Relaxed structures from a DFT study of these cases:
- RuO4 adsorbed on amorphous Si3N4 with 4.3 F and 4.3 NH per nm²
- the reaction RuO4 → RuO3* + O* (with further changes of bonds, opening one of the surface's Si-N bonds) on amorphous Si3N4 with 4.3 F and 4.3 NH per nm²
- the reaction RuO4 → RuO4* (with its Ru=O added across a bond of the surface's Si, which opens) on amorphous Si3N4 with 4.3 F and 4.3 NH per nm²
- the reaction RuO4 → RuO4* (in which the surface's N-Si bond parts) on amorphous Si3N4 with 4.3 F and 4.3 NH per nm²
- the reaction F* + RuO4 → RuO4F* (bound by one of its O in the place of that F) on amorphous Si3N4 with 4.3 F and 4.3 NH per nm²
- the reaction N-H* + RuO4 → N-RuO3(OH)* on amorphous Si3N4 with 4.3 F and 4.3 NH per nm²

They can include metastable forms and reference structures, such as a clean host or a free molecule. Learned potentials proposed many of the starting structures, and made any amorphous part.

A slab (F5H18N41O4RuSi31), relaxed in r2SCAN+rVV10 with the first 39 atoms held:
100
Lattice="10.7284 0 0 0.5929 10.8538 0 0 0 25" pbc="T T F"
H 2.188 4.547 6
H 5.754 2.33 6.18
H 10.494 4.26 6.169
H 3.997 7.335 6.398
H 6.981 8.052 6.418
H 3.483 2.948 6.589
H 6.258 10.457 6.727
H 5.228 4.858 6.786
Si 1.007 4.578 6.898
H 1.956 8.568 7.009
H 10.335 1.802 7.178
N 3.734 6.919 7.282
Si 5.192 1.868 7.478
N 3.711 2.662 7.536
N 8.811 6.255 7.483
H 2.967 10.382 7.474
N 5.474 0.144 7.553
H 8.732 0.884 7.606
H 11.187 8.916 7.608
N 0.959 6.191 7.706
Si 7.428 7.49 7.714
N 8.138 0.096 7.828
Si 4.791 5.75 7.882
Si 2.231 7.385 7.867
N 10.335 8.554 8.019
N 1.193 3.546 8.276
Si 10.277 6.88 8.401
N 3.258 10.443 8.433
Si 10.619 2.415 8.501
N 6.178 6.616 8.522
Si 6.696 0.455 8.708
N 6.376 2.136 8.84
Si 2.89 3.427 8.774
Si 9.291 9.658 8.783
Si 8.696 4.95 8.914
N 7.897 8.588 8.904
N 9.094 3.269 8.985
N 3.942 4.813 9.137
N 2.371 7.853 9.543
Si 2.266 0.8 9.616
N 0.541 1.136 9.561
Si 3.482 9.264 9.636
Si 7.495 3.033 9.816
N 9.793 5.961 9.792
N 7.269 4.739 9.882
N 3.085 2.27 10.003
N 4.981 8.645 10.028
Si 6.641 8.917 10.038
Si 6.42 6.198 10.21
N 7.108 10.531 10.348
N 9.648 10.503 10.318
Si 3.923 5.097 10.828
N 3.421 10.566 10.808
Si 10.529 0.251 10.897
Si 1.953 7.073 11.111
N 7.06 7.576 11.068
N 5.005 6.297 11.228
N 2.295 5.342 11.284
N 7.786 2.448 11.418
Si 10.014 5.752 11.46
Si 8.427 10.325 11.521
Si 3.659 2.46 11.632
N 4.648 3.806 11.643
Si 4.688 7.946 11.634
N 0.961 9.676 11.635
N 11.093 7.056 11.747
N 10.492 4.106 11.817
N 4.748 1.27 12.216
Si 9.423 2.742 12.23
N 3.025 7.997 12.151
N 10.482 1.358 12.255
Si 1.423 4.24 12.337
Si 4.374 10.709 12.262
N 8.949 8.856 12.388
Si 6.464 1.751 12.486
N 8.705 6.02 12.538
Si 7.914 7.506 12.511
Si 10.633 8.565 12.451
N 2.209 2.711 12.568
H 4.96 4.106 12.562
N 5.281 9.277 12.606
N 7.379 0.387 12.89
Si 2.131 9.362 12.879
Si 1.273 1.4 13.212
H 8.633 5.401 13.334
N 2.931 10.846 13.313
H 5.468 9.121 13.59
F 6.31 2.776 13.692
F 8.979 3.046 13.728
F 1.363 4.924 13.779
F 7.017 7.545 13.836
H 7.988 10.766 13.779
N 0.857 8.787 13.891
O 4.145 5.684 14.193
F 0.8 1.78 14.67
H 0.931 8.134 14.659
O 4.089 8.272 15.132
Ru 3.774 6.656 15.522
O 2.144 6.51 15.908
O 4.715 6.196 16.835

A slab (F5H18N41O4RuSi31), relaxed in r2SCAN+rVV10 with the first 39 atoms held:
100
Lattice="10.7284 0 0 0.5929 10.8538 0 0 0 25" pbc="T T F"
H 2.188 4.547 6
H 5.754 2.33 6.18
H 10.494 4.26 6.169
H 3.997 7.335 6.398
H 6.981 8.052 6.418
H 3.483 2.948 6.589
H 6.258 10.457 6.727
H 5.228 4.858 6.786
Si 1.007 4.578 6.898
H 1.956 8.568 7.009
H 10.335 1.802 7.178
N 3.734 6.919 7.282
Si 5.192 1.868 7.478
N 3.711 2.662 7.536
N 8.811 6.255 7.483
H 2.967 10.382 7.474
N 5.474 0.144 7.553
H 8.732 0.884 7.606
H 11.187 8.916 7.608
N 0.959 6.191 7.706
Si 7.428 7.49 7.714
N 8.138 0.096 7.828
Si 4.791 5.75 7.882
Si 2.231 7.385 7.867
N 10.335 8.554 8.019
N 1.193 3.546 8.276
Si 10.277 6.88 8.401
N 3.258 10.443 8.433
Si 10.619 2.415 8.501
N 6.178 6.616 8.522
Si 6.696 0.455 8.708
N 6.376 2.136 8.84
Si 2.89 3.427 8.774
Si 9.291 9.658 8.783
Si 8.696 4.95 8.914
N 7.897 8.588 8.904
N 9.094 3.269 8.985
N 3.942 4.813 9.137
N 2.371 7.853 9.543
Si 2.223 0.781 9.626
N 0.499 1.086 9.581
Si 3.511 9.247 9.636
Si 7.533 2.997 9.776
N 9.803 5.949 9.785
N 7.282 4.706 9.915
N 3.071 2.238 10.013
N 5.033 8.676 10.095
Si 6.728 8.964 10.139
Si 6.472 6.212 10.223
N 7.034 10.663 10.287
N 9.6 10.429 10.387
Si 3.973 5.048 10.844
N 3.314 10.518 10.83
Si 10.528 0.115 10.953
Si 1.936 7.022 11.119
N 7.154 7.588 11.113
N 8.1 2.132 11.168
N 5.055 6.264 11.24
Si 7.739 0.395 11.26
N 2.338 5.295 11.295
Si 9.996 5.669 11.451
N 4.664 3.714 11.62
Si 3.657 2.387 11.66
Si 4.687 7.9 11.66
N 10.552 4.029 11.758
N 11.08 6.958 11.795
N 0.853 9.544 11.785
Si 9.525 2.649 12.118
N 3.016 7.938 12.148
N 10.532 1.258 12.284
Si 1.455 4.187 12.339
Si 4.197 10.578 12.32
N 4.558 1.125 12.394
H 5.226 3.928 12.432
N 8.611 5.795 12.452
N 2.207 2.64 12.594
Si 7.904 7.343 12.638
Si 10.563 8.392 12.666
N 5.21 9.213 12.682
N 7.307 0.237 12.908
N 8.96 8.571 12.986
Si 2.077 9.22 12.96
Si 1.271 1.329 13.264
H 8.633 5.201 13.273
H 8.195 10.178 13.314
Si 5.903 1.003 13.442
N 2.83 10.72 13.392
F 8.93 3.002 13.565
H 5.368 9.04 13.67
F 1.379 4.87 13.779
F 6.784 7.177 13.777
O 6.204 2.583 13.936
N 0.935 8.55 14.01
F 0.795 1.756 14.708
F 5.449 0.278 14.785
H 1.03 7.925 14.793
O 7.597 4.647 15.386
Ru 6.883 3.125 15.548
O 8.034 2.009 16.056
O 5.592 3.218 16.616

A slab (F5H18N41O4RuSi31), relaxed in r2SCAN+rVV10 with the first 39 atoms held:
100
Lattice="10.7284 0 0 0.5929 10.8538 0 0 0 25" pbc="T T F"
H 2.188 4.547 6
H 5.754 2.33 6.18
H 10.494 4.26 6.169
H 3.997 7.335 6.398
H 6.981 8.052 6.418
H 3.483 2.948 6.589
H 6.258 10.457 6.727
H 5.228 4.858 6.786
Si 1.007 4.578 6.898
H 1.956 8.568 7.009
H 10.335 1.802 7.178
N 3.734 6.919 7.282
Si 5.192 1.868 7.478
N 3.711 2.662 7.536
N 8.811 6.255 7.483
H 2.967 10.382 7.474
N 5.474 0.144 7.553
H 8.732 0.884 7.606
H 11.187 8.916 7.608
N 0.959 6.191 7.706
Si 7.428 7.49 7.714
N 8.138 0.096 7.828
Si 4.791 5.75 7.882
Si 2.231 7.385 7.867
N 10.335 8.554 8.019
N 1.193 3.546 8.276
Si 10.277 6.88 8.401
N 3.258 10.443 8.433
Si 10.619 2.415 8.501
N 6.178 6.616 8.522
Si 6.696 0.455 8.708
N 6.376 2.136 8.84
Si 2.89 3.427 8.774
Si 9.291 9.658 8.783
Si 8.696 4.95 8.914
N 7.897 8.588 8.904
N 9.094 3.269 8.985
N 3.942 4.813 9.137
N 2.371 7.853 9.543
Si 2.268 0.8 9.616
N 0.544 1.14 9.562
Si 3.482 9.262 9.637
Si 7.495 3.032 9.817
N 9.793 5.961 9.792
N 7.269 4.739 9.883
N 3.091 2.268 10
N 4.98 8.64 10.027
Si 6.64 8.917 10.037
Si 6.419 6.198 10.211
N 7.105 10.531 10.346
N 9.646 10.513 10.313
Si 3.92 5.098 10.827
N 3.427 10.566 10.81
Si 10.526 0.257 10.893
Si 1.953 7.074 11.111
N 7.057 7.578 11.069
N 5.007 6.293 11.237
N 2.292 5.343 11.279
N 7.783 2.45 11.422
Si 10.014 5.756 11.461
Si 8.428 10.329 11.516
Si 3.655 2.458 11.632
N 4.639 3.807 11.649
Si 4.687 7.944 11.636
N 0.962 9.683 11.623
N 11.094 7.059 11.746
N 10.491 4.112 11.829
N 3.026 7.999 12.147
N 4.748 1.272 12.218
Si 9.419 2.746 12.235
N 10.474 1.36 12.255
Si 1.424 4.245 12.34
Si 4.381 10.707 12.264
Si 10.635 8.572 12.444
N 8.952 8.86 12.374
Si 6.466 1.745 12.491
N 2.195 2.706 12.549
N 8.703 6.024 12.537
Si 7.917 7.512 12.508
H 4.973 4.096 12.562
N 5.274 9.271 12.608
N 7.385 0.386 12.89
Si 2.13 9.364 12.864
Si 1.265 1.401 13.203
H 8.636 5.41 13.337
N 2.933 10.848 13.316
H 5.553 9.152 13.574
F 6.311 2.769 13.702
F 8.976 3.048 13.733
F 1.404 4.929 13.781
F 7.031 7.566 13.836
H 7.931 10.739 13.765
N 0.859 8.793 13.882
H 0.957 8.116 14.624
F 0.801 1.775 14.668
O 5.143 0.074 15.087
O 3.682 2.409 15.179
Ru 4.155 1.054 16.056
O 2.805 0.19 16.555
O 5.027 1.549 17.405

A slab (F5H18N41O4RuSi31), relaxed in r2SCAN+rVV10 with the first 39 atoms held:
100
Lattice="10.7284 0 0 0.5929 10.8538 0 0 0 25" pbc="T T F"
H 2.188 4.547 6
H 5.754 2.33 6.18
H 10.494 4.26 6.169
H 3.997 7.335 6.398
H 6.981 8.052 6.418
H 3.483 2.948 6.589
H 6.258 10.457 6.727
H 5.228 4.858 6.786
Si 1.007 4.578 6.898
H 1.956 8.568 7.009
H 10.335 1.802 7.178
N 3.734 6.919 7.282
Si 5.192 1.868 7.478
N 3.711 2.662 7.536
N 8.811 6.255 7.483
H 2.967 10.382 7.474
N 5.474 0.144 7.553
H 8.732 0.884 7.606
H 11.187 8.916 7.608
N 0.959 6.191 7.706
Si 7.428 7.49 7.714
N 8.138 0.096 7.828
Si 4.791 5.75 7.882
Si 2.231 7.385 7.867
N 10.335 8.554 8.019
N 1.193 3.546 8.276
Si 10.277 6.88 8.401
N 3.258 10.443 8.433
Si 10.619 2.415 8.501
N 6.178 6.616 8.522
Si 6.696 0.455 8.708
N 6.376 2.136 8.84
Si 2.89 3.427 8.774
Si 9.291 9.658 8.783
Si 8.696 4.95 8.914
N 7.897 8.588 8.904
N 9.094 3.269 8.985
N 3.942 4.813 9.137
N 2.371 7.853 9.543
N 5.129 8.698 9.509
Si 2.288 0.766 9.606
N 0.563 1.137 9.585
Si 3.558 9.184 9.569
Si 7.477 3.048 9.811
N 9.793 5.957 9.785
N 7.234 4.766 9.851
N 3.096 2.251 10.001
Si 6.662 8.908 10.045
Si 6.389 6.242 10.259
N 9.679 10.488 10.315
N 7.123 10.532 10.366
Si 3.898 5.134 10.82
N 3.539 10.463 10.757
Si 10.546 0.261 10.929
Si 1.941 7.122 11.113
N 7.102 7.569 11.071
N 4.927 6.405 11.185
N 2.273 5.381 11.27
N 7.761 2.493 11.42
Si 10.015 5.791 11.456
Si 8.445 10.328 11.522
Si 3.652 2.471 11.635
N 4.623 3.844 11.654
N 11.07 7.125 11.705
N 10.49 4.148 11.832
N 1.016 9.757 11.773
N 4.739 1.253 12.195
N 10.442 1.411 12.244
Si 9.399 2.799 12.226
N 2.905 8.001 12.223
Si 4.378 10.659 12.244
Si 1.423 4.287 12.342
Si 4.534 7.603 12.422
N 8.968 8.885 12.35
Si 6.445 1.755 12.477
N 8.708 6.028 12.541
Si 7.96 7.532 12.505
Si 10.646 8.626 12.456
N 2.196 2.755 12.551
H 4.93 4.136 12.579
N 5.231 9.206 12.596
N 7.326 0.363 12.879
N 2.306 0.062 13.194
Si 1.247 1.446 13.168
Si 2.204 9.265 13.267
H 5.968 9.307 13.285
H 8.713 5.462 13.379
F 6.289 2.76 13.696
F 8.948 3.081 13.726
H 7.643 0.109 13.802
F 1.394 4.989 13.772
O 4.698 6.76 13.844
F 7.168 7.681 13.881
N 0.681 8.83 13.967
F 0.793 1.775 14.645
O 3.159 8.897 14.699
H 0.599 8.321 14.834
Ru 4.047 7.479 15.459
O 2.882 6.475 16.118
O 5.372 8.114 16.265

A slab (F5H18N41O4RuSi31), relaxed in r2SCAN+rVV10 with the first 39 atoms held:
100
Lattice="10.7284 0 0 0.5929 10.8538 0 0 0 25" pbc="T T F"
H 2.188 4.547 6
H 5.754 2.33 6.18
H 10.494 4.26 6.169
H 3.997 7.335 6.398
H 6.981 8.052 6.418
H 3.483 2.948 6.589
H 6.258 10.457 6.727
H 5.228 4.858 6.786
Si 1.007 4.578 6.898
H 1.956 8.568 7.009
H 10.335 1.802 7.178
N 3.734 6.919 7.282
Si 5.192 1.868 7.478
N 3.711 2.662 7.536
N 8.811 6.255 7.483
H 2.967 10.382 7.474
N 5.474 0.144 7.553
H 8.732 0.884 7.606
H 11.187 8.916 7.608
N 0.959 6.191 7.706
Si 7.428 7.49 7.714
N 8.138 0.096 7.828
Si 4.791 5.75 7.882
Si 2.231 7.385 7.867
N 10.335 8.554 8.019
N 1.193 3.546 8.276
Si 10.277 6.88 8.401
N 3.258 10.443 8.433
Si 10.619 2.415 8.501
N 6.178 6.616 8.522
Si 6.696 0.455 8.708
N 6.376 2.136 8.84
Si 2.89 3.427 8.774
Si 9.291 9.658 8.783
Si 8.696 4.95 8.914
N 7.897 8.588 8.904
N 9.094 3.269 8.985
N 3.942 4.813 9.137
N 2.371 7.853 9.543
Si 2.266 0.799 9.617
N 0.542 1.138 9.56
Si 3.482 9.263 9.638
Si 7.494 3.034 9.817
N 9.794 5.96 9.793
N 7.269 4.74 9.882
N 3.084 2.269 10.003
N 4.98 8.645 10.034
Si 6.639 8.917 10.038
Si 6.419 6.199 10.209
N 7.105 10.532 10.348
N 9.644 10.513 10.314
Si 3.925 5.094 10.826
N 3.423 10.566 10.81
Si 10.527 0.255 10.893
Si 1.955 7.073 11.112
N 7.055 7.578 11.071
N 5.004 6.296 11.223
N 2.297 5.341 11.281
N 7.786 2.452 11.421
Si 10.016 5.755 11.462
Si 8.426 10.327 11.517
Si 3.661 2.458 11.631
N 4.656 3.8 11.631
Si 4.687 7.941 11.64
N 0.96 9.677 11.618
N 11.096 7.056 11.748
N 10.496 4.112 11.834
N 4.747 1.268 12.221
Si 9.423 2.743 12.235
N 3.024 7.997 12.153
N 10.483 1.361 12.255
Si 1.43 4.244 12.338
Si 4.372 10.708 12.267
Si 10.633 8.57 12.443
N 8.95 8.859 12.376
Si 6.463 1.752 12.488
H 4.973 4.104 12.547
N 8.704 6.023 12.537
Si 7.916 7.51 12.509
N 2.213 2.715 12.571
N 5.268 9.272 12.621
N 7.376 0.385 12.888
Si 2.123 9.366 12.867
Si 1.273 1.402 13.213
H 8.63 5.405 13.334
N 2.927 10.846 13.315
H 5.524 9.129 13.59
F 6.307 2.774 13.698
F 8.976 3.043 13.733
F 1.405 4.943 13.782
F 7.029 7.561 13.84
H 8.01 10.776 13.783
N 0.847 8.801 13.881
O 4.384 5.556 14.06
H 0.954 8.136 14.633
F 0.799 1.791 14.669
Ru 3.746 5.699 15.619
O 2.612 6.946 15.651
O 3.049 4.25 16.097
O 4.995 6.081 16.677

A slab (F5H18N41O4RuSi31), relaxed in r2SCAN+rVV10 with the first 39 atoms held:
100
Lattice="10.7284 0 0 0.5929 10.8538 0 0 0 25" pbc="T T F"
H 2.188 4.547 6
H 5.754 2.33 6.18
H 10.494 4.26 6.169
H 3.997 7.335 6.398
H 6.981 8.052 6.418
H 3.483 2.948 6.589
H 6.258 10.457 6.727
H 5.228 4.858 6.786
Si 1.007 4.578 6.898
H 1.956 8.568 7.009
H 10.335 1.802 7.178
N 3.734 6.919 7.282
Si 5.192 1.868 7.478
N 3.711 2.662 7.536
N 8.811 6.255 7.483
H 2.967 10.382 7.474
N 5.474 0.144 7.553
H 8.732 0.884 7.606
H 11.187 8.916 7.608
N 0.959 6.191 7.706
Si 7.428 7.49 7.714
N 8.138 0.096 7.828
Si 4.791 5.75 7.882
Si 2.231 7.385 7.867
N 10.335 8.554 8.019
N 1.193 3.546 8.275
Si 10.277 6.88 8.401
N 3.258 10.443 8.433
Si 10.619 2.415 8.501
N 6.178 6.616 8.522
Si 6.696 0.455 8.708
N 6.376 2.136 8.839
Si 2.89 3.427 8.774
Si 9.291 9.658 8.783
Si 8.696 4.95 8.914
N 7.897 8.588 8.904
N 9.094 3.269 8.985
N 3.942 4.813 9.137
N 2.371 7.853 9.543
Si 2.243 0.802 9.615
N 0.527 1.118 9.597
Si 3.471 9.266 9.633
Si 7.498 3.033 9.811
N 9.791 5.97 9.797
N 7.263 4.736 9.874
N 3.079 2.268 10.001
N 4.978 8.675 10.018
Si 6.64 8.917 10.027
Si 6.397 6.184 10.201
N 9.718 10.437 10.349
N 7.131 10.533 10.328
Si 3.9 5.114 10.821
N 3.359 10.555 10.815
Si 10.555 0.217 11.014
Si 1.944 7.106 11.122
N 7.004 7.566 11.055
N 4.981 6.307 11.216
N 2.28 5.376 11.276
N 7.809 2.451 11.408
Si 10.012 5.772 11.468
Si 8.427 10.323 11.501
Si 3.669 2.481 11.621
N 4.646 3.832 11.628
Si 4.699 7.958 11.62
N 10.504 4.14 11.842
N 11.089 7.091 11.763
N 3.028 8.038 12.116
N 0.862 9.697 12.081
N 4.78 1.286 12.156
Si 9.44 2.772 12.236
Si 4.392 10.742 12.228
N 10.519 1.409 12.277
N 8.839 8.839 12.295
Si 1.436 4.282 12.355
Si 6.491 1.759 12.471
H 4.98 4.118 12.542
N 8.675 6.018 12.519
Si 7.849 7.486 12.5
N 2.235 2.761 12.572
Si 10.481 8.487 12.574
N 5.264 9.297 12.6
N 7.402 0.394 12.875
Si 2.26 9.366 13.024
Si 1.317 1.452 13.224
N 2.411 0.08 13.293
H 8.704 5.477 13.376
H 5.584 9.174 13.552
F 6.309 2.783 13.671
F 8.972 3.06 13.727
F 1.419 4.979 13.784
F 6.948 7.515 13.816
H 8.013 10.771 13.765
O 10.474 8.264 14.169
F 0.844 1.795 14.69
N 2.072 8.816 14.663
H 2.912 8.984 15.211
O 10.932 6.479 15.915
Ru 0.713 8.084 15.865
O 10.346 9.147 16.582
O 2.021 8.1 16.945

A slab (F5H18N41O4RuSi31), relaxed in r2SCAN+rVV10 with the first 39 atoms held:
100
Lattice="10.7284 0 0 0.5929 10.8538 0 0 0 25" pbc="T T F"
H 2.188 4.547 6
H 5.754 2.33 6.18
H 10.494 4.261 6.169
H 3.997 7.335 6.398
H 6.981 8.052 6.418
H 3.483 2.948 6.589
H 6.258 10.457 6.727
H 5.228 4.859 6.786
Si 1.007 4.577 6.898
H 1.956 8.568 7.009
H 10.335 1.802 7.179
N 3.734 6.919 7.282
Si 5.192 1.868 7.478
N 3.711 2.662 7.536
N 8.811 6.255 7.483
H 2.967 10.382 7.474
N 5.474 0.144 7.553
H 8.732 0.884 7.606
H 11.187 8.916 7.608
N 0.959 6.191 7.706
Si 7.428 7.49 7.714
N 8.138 0.096 7.828
Si 4.791 5.75 7.882
Si 2.231 7.385 7.867
N 10.335 8.554 8.019
N 1.193 3.546 8.275
Si 10.277 6.88 8.401
N 3.258 10.443 8.433
Si 10.619 2.415 8.501
N 6.178 6.616 8.522
Si 6.697 0.455 8.707
N 6.376 2.136 8.839
Si 2.889 3.427 8.774
Si 9.291 9.658 8.783
Si 8.696 4.95 8.914
N 7.897 8.588 8.904
N 9.094 3.269 8.985
N 3.942 4.813 9.137
N 2.371 7.853 9.543
Si 2.196 0.792 9.625
N 0.477 1.097 9.579
Si 3.43 9.26 9.662
Si 7.508 3.036 9.754
N 7.251 4.72 9.849
N 9.759 5.979 9.776
N 2.98 2.273 10.047
N 4.979 8.735 10.124
Si 6.65 8.806 10.067
Si 6.405 6.157 10.215
N 9.691 10.348 10.344
N 7.142 10.512 10.427
N 3.32 10.552 10.845
Si 3.902 5.042 10.858
Si 10.541 0.191 11.003
N 5.652 0.575 11.11
Si 1.946 7.084 11.127
N 7.117 7.497 11.052
N 4.994 6.267 11.229
N 7.865 2.432 11.297
N 2.279 5.351 11.275
Si 9.963 5.78 11.438
Si 8.617 10.11 11.64
N 4.509 3.681 11.688
N 11.072 7.044 11.691
Si 4.608 7.913 11.719
Si 3.349 2.454 11.764
N 10.444 4.156 11.763
Si 4.793 10.692 11.76
N 0.948 9.691 11.888
Si 9.388 2.817 12.148
N 10.367 1.419 12.24
Si 6.684 1.563 12.218
N 2.978 7.977 12.175
Si 1.323 4.374 12.372
N 8.658 5.937 12.538
N 8.97 8.691 12.499
O 3.929 1.197 12.596
H 4.911 3.947 12.58
Si 7.865 7.407 12.567
Si 10.679 8.466 12.568
N 5.317 9.255 12.585
N 1.975 2.84 12.68
N 7.609 0.319 12.862
H 8.653 5.296 13.32
Si 2.16 9.274 13.296
Si 0.96 1.6 13.373
F 6.093 2.418 13.398
F 8.798 3.151 13.596
H 5.269 9.258 13.6
N 1.73 0.137 13.761
H 7.771 0.069 13.824
F 1.223 5.156 13.755
F 6.908 7.427 13.83
N 0.768 8.517 14.035
O 3.315 9.049 14.576
F 0.371 2.274 14.68
H 0.865 7.783 14.72
O 4.264 0.527 15.3
Ru 3.304 10.736 15.397
O 2.277 10.773 16.719

A slab (F5H18N41O4RuSi31), relaxed in r2SCAN+rVV10 with the first 39 atoms held:
100
Lattice="10.7284 0 0 0.5929 10.8538 0 0 0 25" pbc="T T F"
H 2.188 4.547 6
H 5.754 2.33 6.18
H 10.494 4.26 6.169
H 3.997 7.335 6.398
H 6.981 8.052 6.418
H 3.483 2.948 6.589
H 6.258 10.457 6.727
H 5.228 4.858 6.786
Si 1.007 4.578 6.898
H 1.956 8.568 7.009
H 10.335 1.802 7.178
N 3.734 6.919 7.282
Si 5.192 1.868 7.478
N 3.711 2.662 7.536
N 8.811 6.255 7.483
H 2.967 10.382 7.474
N 5.474 0.144 7.553
H 8.732 0.884 7.606
H 11.187 8.916 7.608
N 0.959 6.191 7.706
Si 7.428 7.49 7.714
N 8.138 0.096 7.828
Si 4.791 5.75 7.882
Si 2.231 7.385 7.867
N 10.335 8.554 8.019
N 1.193 3.546 8.275
Si 10.277 6.88 8.401
N 3.258 10.443 8.433
Si 10.619 2.415 8.501
N 6.178 6.616 8.522
Si 6.696 0.455 8.708
N 6.376 2.136 8.839
Si 2.89 3.427 8.774
Si 9.291 9.658 8.783
Si 8.696 4.95 8.914
N 7.897 8.588 8.904
N 9.094 3.269 8.985
N 3.942 4.813 9.137
N 2.371 7.853 9.543
Si 2.281 0.809 9.616
N 0.555 1.143 9.562
Si 3.464 9.254 9.631
Si 7.491 3.034 9.825
N 9.796 5.96 9.786
N 7.266 4.748 9.884
N 3.098 2.277 10.011
N 4.986 8.658 9.999
Si 6.654 8.922 10.047
Si 6.408 6.201 10.225
N 7.112 10.534 10.349
N 9.65 10.523 10.302
Si 3.911 5.085 10.824
N 3.456 10.559 10.802
Si 10.528 0.264 10.891
N 4.95 6.326 11.15
Si 1.978 7.071 11.11
N 6.987 7.598 11.133
N 2.292 5.339 11.279
N 7.781 2.462 11.431
Si 10.038 5.762 11.458
Si 8.442 10.311 11.513
Si 4.72 7.951 11.647
N 0.972 9.692 11.613
Si 3.674 2.481 11.653
N 4.659 3.826 11.657
N 0.392 7.064 11.719
N 10.501 4.108 11.811
N 3.044 8.029 12.117
N 4.755 1.277 12.222
Si 9.426 2.757 12.232
N 10.473 1.366 12.25
N 8.975 8.833 12.313
Si 4.376 10.726 12.284
Si 1.426 4.251 12.351
Si 10.652 8.563 12.421
Si 6.473 1.739 12.507
H 5.07 4.167 12.529
N 2.209 2.719 12.568
N 8.784 6.059 12.562
Si 7.923 7.501 12.562
N 5.241 9.292 12.624
N 7.346 0.334 12.878
Si 2.134 9.366 12.861
H 8.381 5.3 13.097
Si 1.262 1.415 13.207
N 2.321 0.009 13.289
F 6.332 5.491 13.405
H 5.929 9.273 13.363
F 8.979 3.046 13.728
F 6.332 2.702 13.752
F 1.386 4.948 13.78
H 8.156 10.847 13.802
N 0.863 8.784 13.866
O 7.14 7.771 13.988
O 4.342 6.6 14.495
H 0.963 8.103 14.605
F 0.788 1.786 14.664
Ru 5.95 6.67 15.009
O 6.488 5.391 15.944
O 5.876 7.941 16.142

A slab (F5H18N41Si31), relaxed in r2SCAN+rVV10 with the first 39 atoms held:
95
Lattice="10.7284 0 0 0.5929 10.8538 0 0 0 25" pbc="T T F"
H 2.188 4.547 6
H 5.754 2.33 6.18
H 10.494 4.261 6.169
H 3.997 7.335 6.398
H 6.981 8.052 6.418
H 3.483 2.948 6.589
H 6.258 10.457 6.727
H 5.228 4.859 6.786
Si 1.007 4.577 6.898
H 1.956 8.568 7.009
H 10.335 1.802 7.179
N 3.734 6.919 7.282
Si 5.192 1.868 7.478
N 3.711 2.662 7.536
N 8.811 6.255 7.483
H 2.967 10.382 7.474
N 5.474 0.144 7.553
H 8.732 0.884 7.606
H 11.187 8.916 7.608
N 0.959 6.191 7.706
Si 7.428 7.49 7.714
N 8.138 0.096 7.828
Si 4.791 5.75 7.882
Si 2.231 7.385 7.867
N 10.335 8.554 8.019
N 1.193 3.546 8.275
Si 10.277 6.88 8.401
N 3.258 10.443 8.433
Si 10.619 2.415 8.501
N 6.178 6.616 8.522
Si 6.697 0.455 8.707
N 6.376 2.136 8.839
Si 2.889 3.427 8.774
Si 9.291 9.658 8.783
Si 8.696 4.95 8.914
N 7.897 8.588 8.904
N 9.094 3.269 8.985
N 3.942 4.813 9.137
N 2.371 7.853 9.543
Si 2.267 0.8 9.617
N 0.543 1.138 9.56
Si 3.481 9.263 9.637
Si 7.495 3.033 9.816
N 9.793 5.96 9.792
N 7.269 4.739 9.883
N 3.086 2.27 10.003
N 4.98 8.642 10.031
Si 6.64 8.917 10.038
Si 6.419 6.198 10.211
N 7.105 10.531 10.347
N 9.645 10.512 10.313
Si 3.922 5.097 10.827
N 3.424 10.566 10.809
Si 10.527 0.255 10.893
Si 1.954 7.072 11.111
N 7.056 7.578 11.069
N 5.007 6.293 11.238
N 2.295 5.34 11.282
N 7.785 2.449 11.419
Si 10.016 5.752 11.461
Si 8.428 10.327 11.517
Si 3.656 2.457 11.633
N 4.644 3.804 11.643
Si 4.686 7.945 11.637
N 0.959 9.678 11.62
N 11.095 7.056 11.744
N 10.494 4.11 11.83
N 3.025 7.997 12.147
N 4.747 1.269 12.219
Si 9.423 2.743 12.233
N 10.48 1.358 12.255
Si 1.427 4.244 12.346
Si 4.372 10.709 12.266
Si 10.635 8.568 12.441
N 8.953 8.859 12.376
Si 6.464 1.748 12.486
N 8.704 6.022 12.535
Si 7.918 7.51 12.507
N 2.206 2.709 12.568
H 4.986 4.093 12.553
N 5.269 9.273 12.618
N 7.377 0.383 12.888
Si 2.127 9.363 12.863
Si 1.27 1.398 13.212
H 8.635 5.407 13.335
N 2.927 10.843 13.314
H 5.513 9.125 13.59
F 6.31 2.775 13.691
F 8.975 3.043 13.731
F 1.399 4.936 13.783
F 7.032 7.563 13.837
H 8.004 10.771 13.781
N 0.856 8.788 13.88
H 0.956 8.104 14.616
F 0.795 1.78 14.67
